Relaxed structures from a DFT study of these cases:
- (cyclopentadienyl)tris(dimethylamido)hafnium adsorbed on a full inhibitor layer of methanesulfonic acid (bound by MeSO3H → CH3SO3* + ½ H2; 5.4 per nm²) on bare Cu(111)
- the reaction HfCp(NMe2)3 → Hf(C5H5)(NMe2)2* + NMe2* (HfCp(NMe2)3 = (cyclopentadienyl)tris(dimethylamido)hafnium) at a full inhibitor layer of methanesulfonic acid (bound by MeSO3H → CH3SO3* + ½ H2; 5.4 per nm²) on bare Cu(111)
- the reaction HfCp(NMe2)3 → C11H22HfN3* + H* (by C-H scission; HfCp(NMe2)3 = (cyclopentadienyl)tris(dimethylamido)hafnium) at a full inhibitor layer of methanesulfonic acid (bound by MeSO3H → CH3SO3* + ½ H2; 5.4 per nm²) on bare Cu(111)
- the reaction [CH3O3S]* + HfCp(NMe2)3 → NMe2* + [CH3O3S]Hf(C5H5)(NMe2)2 (HfCp(NMe2)3 = (cyclopentadienyl)tris(dimethylamido)hafnium) at a full inhibitor layer of methanesulfonic acid (bound by MeSO3H → CH3SO3* + ½ H2; 5.4 per nm²) on bare Cu(111)
- (cyclopentadienyl)tris(dimethylamido)hafnium adsorbed on a full inhibitor layer of methanesulfonic acid (bound by MeSO3H → CH3SO3* + ½ H2; 5.4 per nm²), less one molecule per cell, on bare Cu(111)
- the reaction HfCp(NMe2)3 → C11H22HfN3* + H* (by C-H scission; HfCp(NMe2)3 = (cyclopentadienyl)tris(dimethylamido)hafnium) at a full inhibitor layer of methanesulfonic acid (bound by MeSO3H → CH3SO3* + ½ H2; 5.4 per nm²), less one molecule per cell, on bare Cu(111)
- the reaction [CH3O3S]* + HfCp(NMe2)3 → NMe2* + [CH3O3S]Hf(C5H5)(NMe2)2* (HfCp(NMe2)3 = (cyclopentadienyl)tris(dimethylamido)hafnium) at a full inhibitor layer of methanesulfonic acid (bound by MeSO3H → CH3SO3* + ½ H2; 5.4 per nm²), less one molecule per cell, on bare Cu(111)
- the reaction HfCp(NMe2)3 → Hf(C5H5)(NMe2)2* + NMe2* (HfCp(NMe2)3 = (cyclopentadienyl)tris(dimethylamido)hafnium) at a full inhibitor layer of methanesulfonic acid (bound by MeSO3H → CH3SO3* + ½ H2; 5.4 per nm²), less one molecule per cell, on bare Cu(111)

They can include metastable forms and reference structures, such as a clean host or a free molecule. Learned potentials proposed many of the starting structures, and made any amorphous part.

A slab (C19Cu108H47HfN3O24S8), relaxed in r2SCAN+rVV10 with the first 54 atoms held:
210
Lattice="13.0813 0 0 -6.5407 11.3288 0 0 0 30" pbc="T T F"
Cu 2.907 0 6
Cu 7.267 0 6
Cu 11.628 0 6
Cu 0.727 1.259 6
Cu 5.087 1.259 6
Cu 9.448 1.259 6
Cu -1.454 2.518 6
Cu 2.907 2.518 6
Cu 7.267 2.518 6
Cu 0.727 3.776 6
Cu 5.087 3.776 6
Cu 9.448 3.776 6
Cu -1.454 5.035 6
Cu 2.907 5.035 6
Cu 7.267 5.035 6
Cu -3.634 6.294 6
Cu 0.727 6.294 6
Cu 5.087 6.294 6
Cu -1.454 7.553 6
Cu 2.907 7.553 6
Cu 7.267 7.553 6
Cu -3.634 8.811 6
Cu 0.727 8.811 6
Cu 5.087 8.811 6
Cu -5.814 10.07 6
Cu -1.453 10.07 6
Cu 2.907 10.07 6
Cu 1.454 0 8.056
Cu 5.814 0 8.056
Cu 10.174 0 8.056
Cu -0.727 1.259 8.056
Cu 3.634 1.259 8.056
Cu 7.994 1.259 8.056
Cu 1.454 2.518 8.056
Cu 5.814 2.518 8.056
Cu 10.174 2.518 8.056
Cu -0.727 3.776 8.056
Cu 3.634 3.776 8.056
Cu 7.994 3.776 8.056
Cu -2.907 5.035 8.056
Cu 1.454 5.035 8.056
Cu 5.814 5.035 8.056
Cu -0.727 6.294 8.056
Cu 3.634 6.294 8.056
Cu 7.994 6.294 8.056
Cu -2.907 7.553 8.056
Cu 1.454 7.553 8.056
Cu 5.814 7.553 8.056
Cu -5.087 8.811 8.056
Cu -0.727 8.811 8.056
Cu 3.634 8.811 8.056
Cu -2.907 10.07 8.056
Cu 1.454 10.07 8.056
Cu 5.814 10.07 8.056
Cu 2.16 3.772 10.046
Cu 2.165 1.228 10.099
Cu 10.884 1.237 10.128
Cu 6.551 1.26 10.078
Cu -0.023 2.489 10.097
Cu 4.361 2.507 10.074
Cu 8.717 2.507 10.098
Cu 6.524 3.771 10.144
Cu 10.904 3.761 10.111
Cu -0.009 5.046 10.095
Cu 4.354 5.023 10.12
Cu 8.703 5.029 10.135
Cu -2.187 6.266 10.108
Cu 2.152 6.273 10.11
Cu 0.02 7.528 10.103
Cu 4.324 7.512 10.115
Cu 8.697 7.511 10.131
Cu -2.184 8.78 10.075
Cu 2.173 8.778 10.094
Cu 6.551 8.795 10.123
Cu -4.372 10.069 10.113
Cu -0.015 10.052 10.096
Cu 4.339 10.054 10.098
Cu -2.195 11.308 10.097
Cu 2.172 11.316 10.121
Cu 6.533 11.312 10.143
Cu 6.52 6.29 10.157
Cu 5.092 1.292 12.04
Cu 2.892 2.528 12.047
Cu 0.74 3.766 12.047
Cu -1.421 7.54 12.043
Cu 7.223 0.01 12.096
Cu 7.271 2.536 12.148
Cu 11.611 2.492 12.133
Cu 9.454 3.77 12.108
Cu -1.402 4.963 12.109
Cu 2.848 4.98 12.102
Cu 2.848 7.474 12.137
Cu -3.636 8.794 12.053
Cu 0.708 8.818 12.091
Cu 5.056 8.77 12.061
Cu -1.492 10.005 12.099
Cu 2.883 10.037 12.138
Cu 5.045 11.242 12.137
Cu 2.924 0.025 12.178
Cu 9.419 1.227 12.173
Cu 0.762 1.272 12.161
Cu 5.033 3.742 12.174
Cu 7.28 5.034 12.172
Cu -3.608 6.279 12.209
Cu 5.022 6.29 12.173
Cu 7.258 7.548 12.227
Cu -5.799 10.056 12.18
O 8.564 2.316 13.842
O 5.873 0.856 13.902
O 1.63 9.661 13.877
Cu 2.105 3.652 13.989
O 2.169 7.307 14.038
O -0.99 7.433 13.982
O -5.304 10.016 14.144
O 0.663 1.304 14.217
O 11.555 2.348 14.174
O 7.124 4.948 14.203
O -1.063 5.01 14.162
O 4.962 6.123 14.217
O -1.58 9.959 14.174
O 5.17 11.253 14.163
O 3.484 0.56 14.344
O 5.046 3.687 14.285
O -3.132 6.3 14.314
O 7.347 7.639 14.264
S 4.832 0.04 14.587
S 12.334 1.18 14.623
S -1.682 6.278 14.579
S 5.721 4.937 14.664
H 4.291 8.991 14.699
S 1.985 8.548 14.84
S 7.536 8.873 15.051
H -3.212 8.684 15.267
S 8.537 2.16 15.371
C 3.554 8.972 15.499
H 10.465 3.517 15.581
H 8.939 4.453 15.635
O 9.23 0.95 15.754
N 2.059 3.795 15.813
H 1.56 5.818 15.836
O 7.205 2.325 15.902
O 1.048 8.415 15.921
C 9.452 3.553 15.972
C -4.049 8.696 15.961
O 6.493 9.096 16.031
H 3.471 9.958 15.953
H 2.56 1.791 16.131
H 3.821 8.204 16.222
C 5.188 0.112 16.301
C -1.454 6.436 16.313
C 12.31 1.142 16.367
C 5.779 5.044 16.413
H -0.375 10.981 16.44
C 1.835 5.016 16.518
H -0.387 6.376 16.506
H -4.115 7.762 16.517
H 5.225 1.162 16.579
H -1.82 7.415 16.611
H -3.984 9.542 16.643
H 12.892 0.276 16.673
H 11.266 1.044 16.661
H -0.316 2.062 16.73
C 2.484 2.731 16.676
H 6.244 6 16.652
H 6.357 4.193 16.769
H 4.754 5.01 16.777
H -2.003 5.635 16.804
H -2.133 10.906 16.838
H 3.468 2.946 17.137
H 9.435 3.472 17.06
H 2.726 5.352 17.086
H 1.037 4.895 17.275
H 1.782 2.591 17.515
H 6.789 9.273 18.245
H -1.14 4.151 18.479
H 11.027 1.919 18.723
O -3.808 10.532 18.742
O 0.751 0.646 19.045
H 2.035 4.25 19.321
C 7.006 9.392 19.31
S -5.006 10.777 19.491
H 3.624 2.114 19.609
C -1.004 4.188 19.572
H 7.532 8.519 19.695
C 11.194 2.002 19.804
H -0.18 4.867 19.781
H 6.097 9.575 19.88
H -1.922 4.627 19.993
N -0.759 2.872 20.108
H 11.35 0.99 20.193
C 2.247 3.742 20.249
H 10.267 2.379 20.258
C 3.09 2.621 20.4
Hf 0.764 1.82 20.949
O -4.81 11.023 20.944
C 1.697 4.049 21.52
H 1.004 4.846 21.74
C 3.078 2.246 21.767
H 3.596 1.399 22.19
H 11.175 2.48 22.427
C 2.226 3.132 22.461
N -0.263 1.18 22.596
C 11.614 1.782 23.137
H -5.288 11.182 23.224
H 10.865 1.015 23.384
H 1.995 3.1 23.515
C 0.333 0.306 23.591
H 6.188 10.82 23.864
H -1.258 2.333 24.067
H 0.563 0.855 24.519

A slab (C19Cu108H47HfN3O24S8, net moment 0.7 μB), relaxed in r2SCAN+rVV10 with the first 54 atoms held:
210
Lattice="13.0813 0 0 -6.5407 11.3288 0 0 0 30" pbc="T T F"
Cu 2.907 0 6
Cu 7.267 0 6
Cu 11.628 0 6
Cu 0.727 1.259 6
Cu 5.087 1.259 6
Cu 9.448 1.259 6
Cu -1.454 2.518 6
Cu 2.907 2.518 6
Cu 7.267 2.518 6
Cu 0.727 3.776 6
Cu 5.087 3.776 6
Cu 9.448 3.776 6
Cu -1.454 5.035 6
Cu 2.907 5.035 6
Cu 7.267 5.035 6
Cu -3.634 6.294 6
Cu 0.727 6.294 6
Cu 5.087 6.294 6
Cu -1.454 7.553 6
Cu 2.907 7.553 6
Cu 7.267 7.553 6
Cu -3.634 8.811 6
Cu 0.727 8.811 6
Cu 5.087 8.811 6
Cu -5.814 10.07 6
Cu -1.453 10.07 6
Cu 2.907 10.07 6
Cu 1.454 0 8.056
Cu 5.814 0 8.056
Cu 10.174 0 8.056
Cu -0.727 1.259 8.056
Cu 3.634 1.259 8.056
Cu 7.994 1.259 8.056
Cu 1.454 2.518 8.056
Cu 5.814 2.518 8.056
Cu 10.174 2.518 8.056
Cu -0.727 3.776 8.056
Cu 3.634 3.776 8.056
Cu 7.994 3.776 8.056
Cu -2.907 5.035 8.056
Cu 1.454 5.035 8.056
Cu 5.814 5.035 8.056
Cu -0.727 6.294 8.056
Cu 3.634 6.294 8.056
Cu 7.994 6.294 8.056
Cu -2.907 7.553 8.056
Cu 1.454 7.553 8.056
Cu 5.814 7.553 8.056
Cu -5.087 8.811 8.056
Cu -0.727 8.811 8.056
Cu 3.634 8.811 8.056
Cu -2.907 10.07 8.056
Cu 1.454 10.07 8.056
Cu 5.814 10.07 8.056
Cu 2.16 3.773 10.041
Cu 2.161 1.227 10.091
Cu 10.885 1.24 10.129
Cu 6.55 1.262 10.08
Cu -0.02 2.492 10.102
Cu 4.365 2.507 10.072
Cu 8.717 2.508 10.099
Cu 6.525 3.772 10.145
Cu 10.906 3.763 10.112
Cu -0.005 5.045 10.1
Cu 4.356 5.023 10.118
Cu 8.703 5.029 10.135
Cu -2.185 6.267 10.111
Cu 2.153 6.275 10.107
Cu 0.021 7.529 10.106
Cu 4.324 7.514 10.113
Cu 8.699 7.51 10.13
Cu -2.182 8.781 10.075
Cu 2.173 8.779 10.095
Cu 6.551 8.795 10.123
Cu -4.373 10.064 10.107
Cu -0.014 10.053 10.098
Cu 4.34 10.057 10.097
Cu -2.193 11.31 10.095
Cu 2.172 11.318 10.121
Cu 6.533 11.313 10.145
Cu 6.521 6.292 10.157
Cu 5.089 1.291 12.049
Cu 2.895 2.517 12.03
Cu -1.421 7.543 12.045
Cu -3.636 8.793 12.05
Cu 7.226 0.014 12.096
Cu 7.271 2.537 12.149
Cu 11.615 2.495 12.135
Cu 0.753 3.765 12.057
Cu 9.457 3.772 12.108
Cu -1.394 4.964 12.114
Cu 2.85 4.978 12.092
Cu 2.846 7.473 12.136
Cu 0.709 8.824 12.096
Cu 5.055 8.772 12.059
Cu -1.496 10.012 12.099
Cu 2.882 10.039 12.136
Cu 5.045 11.246 12.14
Cu 2.919 0.02 12.158
Cu 9.419 1.23 12.173
Cu 0.765 1.27 12.169
Cu 5.031 3.742 12.178
Cu 7.278 5.034 12.173
Cu -3.605 6.276 12.21
Cu 5.023 6.293 12.17
Cu 7.261 7.549 12.229
Cu -5.8 10.056 12.177
O 5.888 0.856 13.905
O 8.56 2.336 13.853
O 1.605 9.627 13.898
Cu 2.166 3.62 13.994
O 2.188 7.282 14.049
O -0.987 7.444 13.988
O -5.313 10.031 14.145
O 0.661 1.324 14.242
O 11.55 2.359 14.183
O 7.112 4.95 14.207
O -1.036 5.022 14.18
O 4.961 6.144 14.219
O -1.59 9.967 14.16
O 5.172 11.265 14.168
O 5.02 3.709 14.311
O -3.119 6.294 14.322
O 7.358 7.65 14.273
O 3.514 0.587 14.437
S 4.858 0.041 14.611
S 12.329 1.192 14.633
S -1.67 6.286 14.587
S 5.712 4.956 14.672
H 4.29 9.006 14.674
S 1.995 8.521 14.849
S 7.542 8.888 15.054
H -3.206 8.699 15.256
S 8.527 2.184 15.379
C 3.565 8.977 15.485
H 10.465 3.527 15.589
H 8.946 4.473 15.647
O 9.206 0.967 15.769
N 2.118 3.777 15.827
H 1.54 5.78 15.809
O 7.196 2.363 15.91
O 1.08 8.368 15.95
H 3.47 9.964 15.934
C 9.453 3.569 15.982
C -4.038 8.725 15.956
O 6.503 9.104 16.042
H 2.614 1.778 16.177
H 3.86 8.219 16.208
C 5.292 0.053 16.31
C -1.449 6.457 16.322
C 12.287 1.144 16.378
C 5.779 5.083 16.422
H -0.275 10.899 16.393
C 1.802 4.993 16.512
H -0.38 6.47 16.513
H -4.102 7.803 16.531
H 5.361 1.092 16.619
H 6.27 6.03 16.646
H -1.876 7.41 16.621
H -3.964 9.586 16.618
H 12.863 0.273 16.683
H 11.24 1.047 16.66
C 2.523 2.721 16.711
H -0.343 2.059 16.756
H 6.337 4.223 16.786
H 4.755 5.084 16.791
H -1.948 5.624 16.814
H -2.016 10.842 16.862
H 9.437 3.487 17.07
H 2.647 5.349 17.128
H 3.499 2.956 17.175
H 0.966 4.832 17.216
H 1.808 2.6 17.539
H 6.836 9.347 18.223
H -1.15 4.211 18.536
O -3.767 10.624 18.713
H 11.057 1.965 18.752
O 0.784 0.721 19.049
C 7.058 9.462 19.287
H 2.037 4.329 19.364
S -4.961 10.852 19.474
H 3.65 2.203 19.622
C -0.994 4.239 19.625
H 7.591 8.59 19.665
C 11.224 2.043 19.833
H -0.169 4.92 19.827
H 6.152 9.637 19.864
N -0.733 2.919 20.144
H -1.906 4.67 20.066
H 11.387 1.03 20.218
H 10.295 2.413 20.29
C 2.259 3.811 20.284
C 3.114 2.697 20.419
O -4.757 11.084 20.929
Hf 0.798 1.868 20.965
C 1.711 4.099 21.56
C 3.109 2.306 21.782
H 1.011 4.887 21.791
H 3.637 1.46 22.194
H 11.219 2.501 22.462
C 2.251 3.177 22.489
N -0.216 1.201 22.608
C 11.664 1.797 23.162
H -5.237 11.195 23.212
H 10.917 1.028 23.408
H 2.024 3.13 23.544
C 0.386 0.315 23.589
H 6.241 10.825 23.854
H -1.201 2.34 24.096
H 0.619 0.851 24.522

A slab (C9Cu108H27NO21S7), relaxed in r2SCAN+rVV10 with the first 54 atoms held:
173
Lattice="13.0813 0 0 -6.5407 11.3288 0 0 0 30" pbc="T T F"
Cu 2.907 0 6
Cu 7.267 0 6
Cu 11.628 0 6
Cu 0.727 1.259 6
Cu 5.087 1.259 6
Cu 9.448 1.259 6
Cu -1.454 2.518 6
Cu 2.907 2.518 6
Cu 7.267 2.518 6
Cu 0.727 3.776 6
Cu 5.087 3.776 6
Cu 9.448 3.776 6
Cu -1.454 5.035 6
Cu 2.907 5.035 6
Cu 7.267 5.035 6
Cu -3.634 6.294 6
Cu 0.727 6.294 6
Cu 5.087 6.294 6
Cu -1.454 7.553 6
Cu 2.907 7.553 6
Cu 7.267 7.553 6
Cu -3.634 8.811 6
Cu 0.727 8.811 6
Cu 5.087 8.811 6
Cu -5.814 10.07 6
Cu -1.453 10.07 6
Cu 2.907 10.07 6
Cu 1.454 0 8.056
Cu 5.814 0 8.056
Cu 10.174 0 8.056
Cu -0.727 1.259 8.056
Cu 3.634 1.259 8.056
Cu 7.994 1.259 8.056
Cu 1.454 2.518 8.056
Cu 5.814 2.518 8.056
Cu 10.174 2.518 8.056
Cu -0.727 3.776 8.056
Cu 3.634 3.776 8.056
Cu 7.994 3.776 8.056
Cu -2.907 5.035 8.056
Cu 1.454 5.035 8.056
Cu 5.814 5.035 8.056
Cu -0.727 6.294 8.056
Cu 3.634 6.294 8.056
Cu 7.994 6.294 8.056
Cu -2.907 7.553 8.056
Cu 1.454 7.553 8.056
Cu 5.814 7.553 8.056
Cu -5.087 8.811 8.056
Cu -0.727 8.811 8.056
Cu 3.634 8.811 8.056
Cu -2.907 10.07 8.056
Cu 1.454 10.07 8.056
Cu 5.814 10.07 8.056
Cu 2.17 3.774 10.047
Cu 2.158 1.24 10.075
Cu 10.883 1.243 10.126
Cu 6.549 1.263 10.089
Cu -0.023 2.492 10.093
Cu 4.373 2.51 10.084
Cu 8.717 2.513 10.096
Cu 6.525 3.778 10.141
Cu 10.904 3.764 10.114
Cu -0.003 5.046 10.083
Cu 4.352 5.023 10.134
Cu 8.714 5.03 10.134
Cu -2.179 6.275 10.111
Cu 2.154 6.262 10.115
Cu 0.019 7.529 10.112
Cu 4.326 7.513 10.103
Cu 8.704 7.514 10.142
Cu -2.187 8.788 10.09
Cu 2.172 8.776 10.094
Cu 6.545 8.79 10.108
Cu -4.371 10.054 10.073
Cu -0.01 10.054 10.105
Cu 4.334 10.059 10.097
Cu -2.179 11.317 10.081
Cu 2.166 11.318 10.13
Cu 6.528 11.321 10.129
Cu 6.525 6.293 10.151
Cu 2.907 2.502 12.05
Cu 0.745 3.761 12.028
Cu 2.917 0.019 12.067
Cu 7.229 0.018 12.12
Cu 5.068 1.284 12.084
Cu 7.266 2.545 12.136
Cu 11.633 2.49 12.136
Cu 9.468 3.772 12.122
Cu 2.849 4.948 12.143
Cu -1.387 4.977 12.091
Cu 2.86 7.463 12.107
Cu -1.424 7.567 12.063
Cu -3.65 8.808 12.078
Cu 0.713 8.824 12.102
Cu 5.059 8.774 12.051
Cu -1.504 10.04 12.103
Cu 2.88 10.036 12.144
Cu 7.251 10.067 12.109
Cu 5.044 11.251 12.138
Cu 9.428 1.23 12.162
Cu 0.781 1.272 12.171
Cu 5.04 3.741 12.196
Cu 7.291 5.044 12.156
Cu -3.593 6.284 12.212
Cu 5.03 6.292 12.168
Cu 7.254 7.549 12.235
O 6.131 0.786 13.839
O 8.658 2.443 13.793
O 1.703 9.585 13.924
O -4.82 9.961 13.893
Cu 2.031 3.494 14.003
O 2.269 7.233 14.012
O -1.007 7.483 14.029
O -0.966 5.049 14.103
O -1.618 10.044 14.116
O 11.671 2.364 14.178
O 7.183 4.999 14.182
O 5.038 6.194 14.217
O 5.16 11.263 14.172
O 0.718 1.188 14.265
O 5.087 3.759 14.299
O -3.086 6.245 14.341
O 7.48 7.716 14.306
S 12.376 1.155 14.645
S -1.634 6.27 14.584
H 4.423 8.912 14.644
S 5.173 0.041 14.732
S 5.787 5 14.662
S 2.113 8.457 14.839
S 7.791 9.005 14.947
O 3.975 0.791 15.005
S 8.599 2.236 15.317
H -3.008 8.606 15.349
C 3.699 8.893 15.457
H 10.563 3.521 15.574
O 9.232 0.983 15.663
H 9.063 4.495 15.682
H 1.466 5.767 15.669
O 7.265 2.438 15.831
N 1.938 3.748 15.82
O 6.741 9.506 15.796
H 3.618 9.882 15.904
C 9.554 3.569 15.975
O 1.224 8.291 15.958
C -3.874 8.802 15.975
H 0.428 10.56 15.995
H 3.983 8.135 16.184
C -0.516 11.043 16.232
C -1.365 6.347 16.32
C 12.319 1.165 16.396
H 2.357 1.77 16.355
C 1.878 5.061 16.383
C 5.881 5.12 16.409
H -0.313 6.576 16.468
H -3.748 9.745 16.506
H 6.377 6.064 16.628
H 12.855 0.28 16.731
H 6.185 0.666 16.729
H 11.269 1.131 16.68
H -0.271 2.083 16.717
C 2.455 2.78 16.748
H 2.87 5.448 16.683
H -1.978 7.147 16.724
H -4.083 7.987 16.666
H 6.448 4.26 16.759
H 4.867 5.112 16.803
H -1.636 5.387 16.752
H -1.15 10.374 16.812
H 3.526 2.938 16.966
H 9.541 3.44 17.058
H 1.269 5.066 17.303
H 1.923 2.855 17.712

A slab (C9Cu108H27NO21S7, net moment 0.8 μB), relaxed in r2SCAN+rVV10 with the first 54 atoms held:
173
Lattice="13.0813 0 0 -6.5407 11.3288 0 0 0 30" pbc="T T F"
Cu 2.907 0 6
Cu 7.267 0 6
Cu 11.628 0 6
Cu 0.727 1.259 6
Cu 5.087 1.259 6
Cu 9.448 1.259 6
Cu -1.454 2.518 6
Cu 2.907 2.518 6
Cu 7.267 2.518 6
Cu 0.727 3.776 6
Cu 5.087 3.776 6
Cu 9.448 3.776 6
Cu -1.454 5.035 6
Cu 2.907 5.035 6
Cu 7.267 5.035 6
Cu -3.634 6.294 6
Cu 0.727 6.294 6
Cu 5.087 6.294 6
Cu -1.454 7.553 6
Cu 2.907 7.553 6
Cu 7.267 7.553 6
Cu -3.634 8.811 6
Cu 0.727 8.811 6
Cu 5.087 8.811 6
Cu -5.814 10.07 6
Cu -1.453 10.07 6
Cu 2.907 10.07 6
Cu 1.454 0 8.056
Cu 5.814 0 8.056
Cu 10.174 0 8.056
Cu -0.727 1.259 8.056
Cu 3.634 1.259 8.056
Cu 7.994 1.259 8.056
Cu 1.454 2.518 8.056
Cu 5.814 2.518 8.056
Cu 10.174 2.518 8.056
Cu -0.727 3.776 8.056
Cu 3.634 3.776 8.056
Cu 7.994 3.776 8.056
Cu -2.907 5.035 8.056
Cu 1.454 5.035 8.056
Cu 5.814 5.035 8.056
Cu -0.727 6.294 8.056
Cu 3.634 6.294 8.056
Cu 7.994 6.294 8.056
Cu -2.907 7.553 8.056
Cu 1.454 7.553 8.056
Cu 5.814 7.553 8.056
Cu -5.087 8.811 8.056
Cu -0.727 8.811 8.056
Cu 3.634 8.811 8.056
Cu -2.907 10.07 8.056
Cu 1.454 10.07 8.056
Cu 5.814 10.07 8.056
Cu 2.168 3.773 10.042
Cu 2.153 1.235 10.069
Cu 10.884 1.243 10.13
Cu 6.548 1.262 10.091
Cu -0.023 2.491 10.1
Cu 4.373 2.507 10.08
Cu 8.718 2.511 10.099
Cu 6.524 3.776 10.143
Cu 10.905 3.765 10.119
Cu -0.003 5.044 10.09
Cu 4.352 5.023 10.131
Cu 8.711 5.027 10.137
Cu -2.179 6.275 10.118
Cu 2.153 6.263 10.112
Cu 0.02 7.528 10.122
Cu 4.326 7.515 10.105
Cu 8.7 7.508 10.135
Cu -2.182 8.785 10.085
Cu 2.17 8.776 10.096
Cu 6.546 8.79 10.117
Cu -4.376 10.048 10.074
Cu -0.012 10.053 10.11
Cu 4.338 10.06 10.097
Cu -2.18 11.315 10.079
Cu 2.164 11.318 10.127
Cu 6.53 11.318 10.141
Cu 6.523 6.292 10.155
Cu 2.905 2.493 12.028
Cu 0.754 3.758 12.04
Cu 2.907 0.007 12.058
Cu 7.228 0.019 12.122
Cu 5.064 1.283 12.087
Cu 7.264 2.543 12.138
Cu 11.629 2.496 12.145
Cu 9.466 3.771 12.124
Cu -1.381 4.98 12.104
Cu 2.85 4.951 12.127
Cu 2.853 7.466 12.109
Cu -1.427 7.57 12.074
Cu -3.647 8.797 12.056
Cu 0.71 8.835 12.114
Cu 5.055 8.777 12.055
Cu -1.513 10.042 12.106
Cu 2.879 10.04 12.135
Cu 7.266 10.063 12.137
Cu 5.048 11.254 12.148
Cu 9.425 1.228 12.165
Cu 0.778 1.272 12.182
Cu 5.036 3.741 12.192
Cu 7.285 5.042 12.163
Cu -3.597 6.28 12.212
Cu 5.028 6.295 12.168
Cu 7.258 7.552 12.24
O 8.619 2.425 13.814
O 6.087 0.781 13.852
Cu 2.094 3.473 14.007
O 2.261 7.196 14.019
O 1.616 9.529 13.953
O -5.018 10.035 14.009
O -0.959 5.073 14.132
O -1.055 7.506 14.056
O -1.727 10.076 14.118
O 11.621 2.37 14.204
O 7.154 4.987 14.192
O 5.017 6.199 14.223
O 5.198 11.269 14.18
O 0.707 1.279 14.306
O 5.046 3.765 14.314
O -3.11 6.221 14.343
O 7.447 7.715 14.301
S -1.663 6.279 14.601
H 4.363 8.959 14.59
S 12.363 1.183 14.666
S 5.758 5.002 14.669
S 5.13 0.049 14.754
S 2.085 8.414 14.85
S 7.687 8.991 15.002
O 3.968 0.83 15.087
S 8.557 2.223 15.335
H -3.094 8.625 15.338
C 3.669 8.904 15.427
H 10.511 3.525 15.589
H 1.364 5.716 15.641
O 9.198 0.974 15.687
H 9.006 4.487 15.701
N 2.019 3.754 15.832
O 7.223 2.42 15.851
O 6.628 9.368 15.906
H 3.567 9.887 15.885
H 0.4 10.496 15.944
C 9.504 3.564 15.994
O 1.233 8.211 15.994
C -3.945 8.806 15.988
H 4.014 8.156 16.137
C -0.527 10.988 16.221
C -1.421 6.364 16.344
C 12.276 1.145 16.416
H 2.333 1.776 16.413
C 1.803 5.057 16.382
C 5.854 5.125 16.418
H -0.394 6.681 16.506
H -3.816 9.746 16.524
H 6.355 6.067 16.637
H 12.815 0.254 16.734
H 6.208 0.593 16.741
H 11.221 1.086 16.678
H 2.746 5.523 16.714
H -2.106 7.106 16.742
H -4.125 7.984 16.678
H -0.337 2.056 16.786
C 2.463 2.785 16.795
H 6.415 4.261 16.769
H 4.84 5.126 16.812
H -1.622 5.382 16.766
H -1.16 10.315 16.798
H 3.539 2.906 17.001
H 9.495 3.435 17.077
H 1.161 5.003 17.274
H 1.93 2.911 17.748
